Relaxed structures from a DFT study of Ga on Zr's site in HfZrO4 (P21)

They can include metastable forms and reference structures, such as a clean host or a free molecule. Learned potentials proposed many of the starting structures, and made any amorphous part.

A periodic cell (GaHf16O64Zr15, charge -3), relaxed in DD-RSH-CAM:
96
Lattice="-0.0046 0 10.5321 10.0993 0 5.2652 -0.0023 10.1551 5.266" pbc="T T T"
O 2.223 0.417 1.875
Ga 1.324 2.5 2.559
O 3.105 3.331 3.405
O 0.183 6.377 3.822
O 5.235 1.276 3.861
O 0.055 1.157 4.018
O 7.858 0.742 4.522
O 2.853 0.746 4.557
O 2.858 5.816 4.555
Hf 3.893 2.552 5.088
Hf 1.148 0.029 5.437
Hf 1.172 5.065 5.441
O 2.149 8.226 5.931
O 7.194 3.217 5.977
O 2.182 3.266 5.953
O 9.791 1.135 6.403
O 4.863 1.251 6.475
O 4.886 6.335 6.455
O 4.878 3.81 6.694
O 2.174 0.727 7.184
O 7.211 0.71 7.196
O 2.182 5.781 7.197
O 7.252 5.805 7.197
Zr 6.23 2.509 7.732
Zr 1.201 7.602 7.737
Zr 6.251 7.594 7.746
Zr 1.198 2.542 7.764
Zr 3.847 0.003 8.07
Zr 8.946 0.02 8.068
Zr 8.955 5.023 8.062
Zr 3.861 5.072 8.069
Zr 3.86 10.132 8.089
O 2.925 3.252 8.552
O 7.879 3.258 8.607
O 2.892 8.304 8.612
O 7.906 8.368 8.613
O 0.165 1.281 9.126
O 5.192 1.26 9.1
O 0.147 6.334 9.092
O 5.212 6.341 9.085
O 0.246 3.794 9.305
O 5.238 3.816 9.348
O 0.205 8.838 9.333
O 5.228 8.871 9.366
O 10.042 3.956 9.534
O 2.816 0.775 9.809
O 7.792 0.766 9.796
O 2.832 5.865 9.782
O 7.859 5.889 9.804
Hf 3.879 2.544 10.365
Hf 8.911 2.507 10.385
Hf 3.855 7.592 10.369
Hf 8.923 7.601 10.359
Hf 1.175 5.049 10.732
Hf 6.25 5.072 10.706
Hf 6.229 10.15 10.717
O 2.347 3.463 11.132
O 2.206 8.387 11.246
O 7.278 3.315 11.285
O 7.259 8.367 11.252
O 4.866 1.277 11.743
O 9.917 6.323 11.72
O 4.918 6.358 11.693
O 9.901 1.296 11.807
O 4.952 3.822 11.977
O 9.969 3.807 12.036
O 9.928 8.827 11.981
O 4.883 8.88 11.991
O 7.23 0.742 12.442
O 2.215 5.876 12.447
O 7.26 5.829 12.459
Zr 6.247 2.546 13.036
Zr 1.173 7.645 12.99
Zr 6.245 7.616 13.006
Zr 3.859 5.048 13.332
Zr 8.935 5.054 13.332
Zr 8.908 0.031 13.358
O 7.951 3.269 13.897
O 2.859 8.369 13.89
O 7.906 8.361 13.894
O 5.215 6.358 14.36
O 5.361 3.819 14.617
O 0.151 8.899 14.601
O 5.209 8.887 14.62
O 7.897 5.837 15.091
Hf 3.859 7.583 15.625
Hf 8.926 7.611 15.625
Hf 8.954 2.545 15.671
Hf 6.257 5.055 15.987
Hf 1.154 10.135 16.008
Hf 6.2 10.143 15.981
O 7.248 8.358 16.519
O 9.683 3.979 16.996
O 9.962 6.435 17.004
O 4.877 8.861 17.246
O 9.92 8.932 17.22
